Relaxed structures: Pnma TcP3(100) on Fd-3m MgRh2O4(111)

4 cells of TcP3(100) on 2 of MgRh2O4(111), with [011] along [1-10]; the film is strained by +1.8% and −2.9% in the plane and +0.0% along its normal. The learned potential PET-MAD placed the film on the substrate, for up to three pairs of terminations. DFT then relaxed up to 6 Å on each side of the interface, with the rest of the substrate held and the rest of the film rigid, and the same atoms of each slab alone.

The interface (20 Mg, 80 O, 72 P, 40 Rh and 24 Tc atoms), relaxed in r2SCAN+rVV10:
236
Lattice="-3.0145 5.2213 0 -9.0435 -5.2213 0 0 0 61.44" pbc="T T F"
Rh -9.069 1.723 6.91
Mg -6.007 0.012 7.955
Mg -0.046 -0.027 7.966
O -7.408 -4.278 8.19
O -6.039 -1.905 8.164
O -7.681 0.941 8.164
O -9.046 -1.744 8.377
O -4.447 0.912 8.377
O -1.597 0.927 8.372
O -3.009 3.373 8.376
O -6.027 3.478 8.395
Rh -7.544 -2.613 9.393
Rh -9.047 -0.006 9.39
Rh -3.012 0.007 9.405
Rh -7.536 2.609 9.388
Rh -4.514 2.606 9.407
Rh -1.516 2.603 9.404
O -9.051 1.735 10.517
O -3.011 1.739 10.538
O -9.008 -3.344 10.593
O -4.428 -0.971 10.588
O -10.413 -0.909 10.592
O -7.657 -0.939 10.564
O -6.07 1.869 10.589
O -4.632 4.286 10.607
Mg -6.025 0.002 11.273
Mg -3.017 5.219 11.261
Rh -9.043 -1.741 11.868
Rh -6.028 3.48 11.865
Mg -6.029 -3.481 12.49
Mg -3.015 1.74 12.49
O -10.436 -2.544 13.152
O -7.652 -2.544 13.152
O -4.407 -2.544 13.152
O -9.043 -0.133 13.152
O -3.015 -0.133 13.152
O -6.029 0 13.246
O 0 0 13.246
O -4.637 2.677 13.152
Rh -9.043 -3.481 14.336
Rh -10.551 -0.87 14.336
Rh -7.536 -0.87 14.336
Rh -4.522 -0.87 14.336
Rh -1.507 -0.87 14.336
Rh -6.029 1.74 14.336
O -9.043 -1.74 15.425
O -3.014 -1.74 15.425
O -7.651 -4.418 15.519
O -6.029 -1.607 15.519
O -7.421 0.804 15.519
O -4.637 0.804 15.519
O -1.392 0.804 15.519
O -3.014 3.614 15.519
Mg -6.029 -3.481 16.182
Mg -3.015 1.74 16.182
Rh -6.029 0 16.797
Rh 0 0 16.797
Mg -9.043 -1.74 17.412
Mg -3.014 -1.74 17.412
O -9.043 -3.614 18.075
O -10.666 -0.804 18.075
O -7.421 -0.804 18.075
O -4.637 -0.804 18.075
O -1.392 -0.804 18.075
O -6.029 1.607 18.075
O -6.029 -3.481 18.169
O -3.015 1.74 18.169
Rh -7.536 -4.351 19.258
Rh -6.029 -1.74 19.258
Rh -7.536 0.87 19.258
Rh -4.522 0.87 19.258
Rh -1.507 0.87 19.258
Rh -3.015 3.481 19.258
O -6.029 0 20.348
O 0 0 20.348
O -7.421 -2.677 20.442
O -4.637 -2.677 20.442
O -9.043 0.133 20.442
O -3.015 0.133 20.442
O -4.407 2.544 20.442
O -1.623 2.544 20.442
Mg -9.043 -1.74 21.104
Mg -3.014 -1.74 21.104
Rh -6.029 -3.481 21.72
Rh -3.015 1.74 21.72
Mg -6.029 0 22.335
Mg 0 0 22.335
O -7.421 -4.285 22.997
O -6.029 -1.873 22.997
O -7.652 0.937 22.997
O -4.407 0.937 22.997
O -1.623 0.937 22.997
O -3.015 3.348 22.997
O -9.043 -1.74 23.091
O -3.014 -1.74 23.091
Rh -7.536 -2.611 24.181
Rh -4.522 -2.611 24.181
Rh -9.043 0 24.181
Rh -3.015 0 24.181
Rh -4.522 2.611 24.181
Rh -1.507 2.611 24.181
O -6.029 -3.481 25.27
O -3.015 1.74 25.27
O -9.043 -3.348 25.365
O -10.436 -0.937 25.365
O -7.652 -0.937 25.365
O -4.407 -0.937 25.365
O -1.623 -0.937 25.365
O -6.029 1.874 25.365
Mg -6.029 0 26.037
Mg 0.001 0 26.029
Rh -9.047 -1.74 26.647
Rh -6.025 3.482 26.641
Mg -6.033 -3.482 27.258
Mg -3.007 1.747 27.264
O -10.433 -2.528 27.927
O -7.656 -2.535 27.918
O -4.404 -2.538 27.913
O -9.048 -0.139 27.921
O -3.002 -0.136 27.912
O -4.63 2.692 27.918
O -9.031 -5.211 28.005
O -6.033 0.006 28.012
Rh -9.042 -3.477 29.127
Rh -10.555 -0.857 29.139
Rh -7.548 -0.869 29.109
Rh -4.506 -0.866 29.099
Rh -1.492 -0.856 29.128
Rh -6.024 1.762 29.102
O -7.593 -4.362 30.084
O -9.047 -1.741 30.147
O -3.004 -1.73 30.121
O -1.441 0.85 30.078
O -3.013 3.565 30.107
O -6.023 -1.585 30.239
O -7.432 0.818 30.234
O -4.623 0.812 30.234
Mg -6.026 -3.466 30.767
Mg -3.011 1.746 30.763
Rh -6.024 0.013 31.644
P -10.568 -0.166 33.021
P -1.463 -0.136 32.991
P -4.555 -0.168 33.243
P -7.475 -0.187 33.26
Tc -2.997 1.424 34.024
Tc -9.023 -3.758 34.065
Tc -9.033 1.41 34.051
Tc -6.028 1.524 34.122
P -4.475 3.267 34.32
P -10.562 -1.981 34.377
P -4.556 -2.005 34.447
P -7.502 -2.033 34.474
P -9.038 -4.775 36.046
P -2.992 0.422 36.033
P -9.05 0.414 36.054
P -6.019 0.462 36.089
P -10.556 -1.123 36.426
P -4.5 4.101 36.404
P -7.519 -1.096 36.47
P -4.522 -1.089 36.46
P -9.035 -3.863 38.059
P -9.037 1.354 38.054
P -6.019 1.362 38.083
P -3.001 1.355 38.053
Tc -10.542 -2.147 38.551
Tc -7.527 -2.147 38.551
Tc -4.513 -2.147 38.551
Tc -4.513 3.075 38.551
P -9.034 -0.423 39.406
P -6.02 -0.423 39.406
P -3.005 -0.423 39.406
P -3.005 4.798 39.406
P -7.527 -3.032 40.748
P -7.527 2.189 40.748
P -4.513 2.189 40.748
P -1.498 2.189 40.748
Tc -9.034 -4.756 41.602
Tc -9.035 0.465 41.602
Tc -6.02 0.465 41.602
Tc -3.005 0.465 41.602
P -10.542 -1.262 42.099
P -7.527 -1.262 42.099
P -4.513 -1.262 42.099
P -4.513 3.959 42.099
P -9.034 -3.704 43.721
P -9.034 1.517 43.721
P -6.02 1.517 43.721
P -3.005 1.517 43.721
P -10.541 -2.162 44.105
P -7.527 -2.162 44.105
P -4.512 -2.162 44.105
P -4.512 3.059 44.105
P -9.034 -4.603 45.727
P -9.034 0.618 45.727
P -6.019 0.618 45.727
P -3.005 0.618 45.727
Tc -10.541 -1.108 46.222
Tc -7.526 -1.108 46.222
Tc -4.512 -1.108 46.222
Tc -4.512 4.113 46.222
P -9.034 -2.834 47.078
P -6.02 -2.834 47.078
P -6.02 2.387 47.078
P -3.005 2.387 47.078
P -10.541 -0.224 48.419
P -7.526 -0.224 48.419
P -4.511 -0.224 48.419
P -1.497 -0.224 48.419
Tc -9.033 -3.72 49.275
Tc -9.033 1.501 49.275
Tc -6.019 1.501 49.275
Tc -3.004 1.501 49.275
P -10.541 -1.994 49.77
P -7.526 -1.994 49.77
P -4.512 -1.994 49.77
P -4.512 3.227 49.77
P -9.037 -4.715 51.39
P -9.037 0.506 51.39
P -6.022 0.506 51.39
P -3.008 0.506 51.39
P -10.543 -1.048 51.767
P -7.529 -1.048 51.767
P -4.514 -1.048 51.767
P -4.514 4.173 51.767
P -9.043 -3.808 53.42
P -9.043 1.413 53.42
P -6.028 1.413 53.42
P -3.014 1.413 53.42
Tc -10.551 -2.021 53.749
Tc -7.536 -2.021 53.749
Tc -4.521 -2.021 53.749
Tc -4.521 3.2 53.749
P -9.046 -0.415 54.632
P -6.032 -0.415 54.632
P -3.017 -0.415 54.632
P -3.017 4.806 54.632

The strained slab of Pnma TcP3(100) alone (72 P and 24 Tc atoms), relaxed in r2SCAN+rVV10:
96
Lattice="-3.0145 5.2213 0 -9.0435 -5.2213 0 0 0 34.56" pbc="T T F"
P -10.53 -0.191 6.453
P -7.516 -0.191 6.453
P -4.502 -0.191 6.453
P -1.487 -0.191 6.453
Tc -9.023 -3.776 7.445
Tc -9.023 1.445 7.444
Tc -6.009 1.445 7.444
Tc -2.994 1.445 7.444
P -10.53 -1.989 7.783
P -7.516 -1.989 7.783
P -4.501 -1.988 7.783
P -4.501 3.233 7.783
P -9.022 -4.775 9.423
P -9.021 0.447 9.423
P -6.007 0.447 9.423
P -2.994 0.447 9.423
P -10.529 -1.103 9.807
P -7.514 -1.103 9.807
P -4.501 -1.103 9.807
P -4.501 4.118 9.807
P -9.021 -3.845 11.43
P -9.021 1.376 11.43
P -6.007 1.376 11.43
P -2.992 1.376 11.43
Tc -10.529 -2.126 11.919
Tc -7.514 -2.126 11.919
Tc -4.5 -2.126 11.919
Tc -4.5 3.095 11.919
P -9.021 -0.403 12.774
P -6.007 -0.403 12.774
P -2.992 -0.403 12.774
P -2.992 4.819 12.774
P -7.514 -3.012 14.116
P -7.514 2.209 14.116
P -4.5 2.209 14.116
P -1.485 2.209 14.116
Tc -9.021 -4.736 14.97
Tc -9.021 0.485 14.97
Tc -6.007 0.485 14.97
Tc -2.992 0.485 14.97
P -10.529 -1.242 15.467
P -7.514 -1.242 15.467
P -4.5 -1.242 15.467
P -4.5 3.979 15.467
P -9.021 -3.684 17.088
P -9.021 1.538 17.088
P -6.007 1.538 17.088
P -2.992 1.538 17.088
P -10.528 -2.142 17.473
P -7.514 -2.142 17.473
P -4.499 -2.142 17.473
P -4.499 3.079 17.473
P -9.021 -4.583 19.095
P -9.021 0.638 19.095
P -6.006 0.638 19.095
P -2.992 0.638 19.095
Tc -10.528 -1.088 19.59
Tc -7.513 -1.088 19.59
Tc -4.499 -1.088 19.59
Tc -4.499 4.133 19.59
P -9.021 -2.814 20.446
P -6.007 -2.814 20.446
P -6.007 2.408 20.446
P -2.992 2.408 20.446
P -10.527 -0.204 21.787
P -7.513 -0.204 21.787
P -4.498 -0.204 21.787
P -1.484 -0.204 21.787
Tc -9.02 -3.7 22.643
Tc -9.02 1.521 22.643
Tc -6.006 1.521 22.643
Tc -2.991 1.521 22.643
P -10.528 -1.974 23.138
P -7.513 -1.974 23.138
P -4.499 -1.974 23.138
P -4.499 3.248 23.138
P -9.024 -4.695 24.758
P -9.024 0.526 24.758
P -6.009 0.526 24.758
P -2.995 0.526 24.758
P -10.53 -1.028 25.136
P -7.516 -1.028 25.136
P -4.501 -1.028 25.136
P -4.501 4.194 25.136
P -9.03 -3.788 26.788
P -9.03 1.434 26.788
P -6.015 1.434 26.788
P -3.001 1.434 26.788
Tc -10.538 -2.001 27.117
Tc -7.523 -2.001 27.117
Tc -4.508 -2.001 27.117
Tc -4.508 3.22 27.117
P -9.033 -0.395 28
P -6.019 -0.395 28
P -3.004 -0.395 28
P -3.004 4.827 28
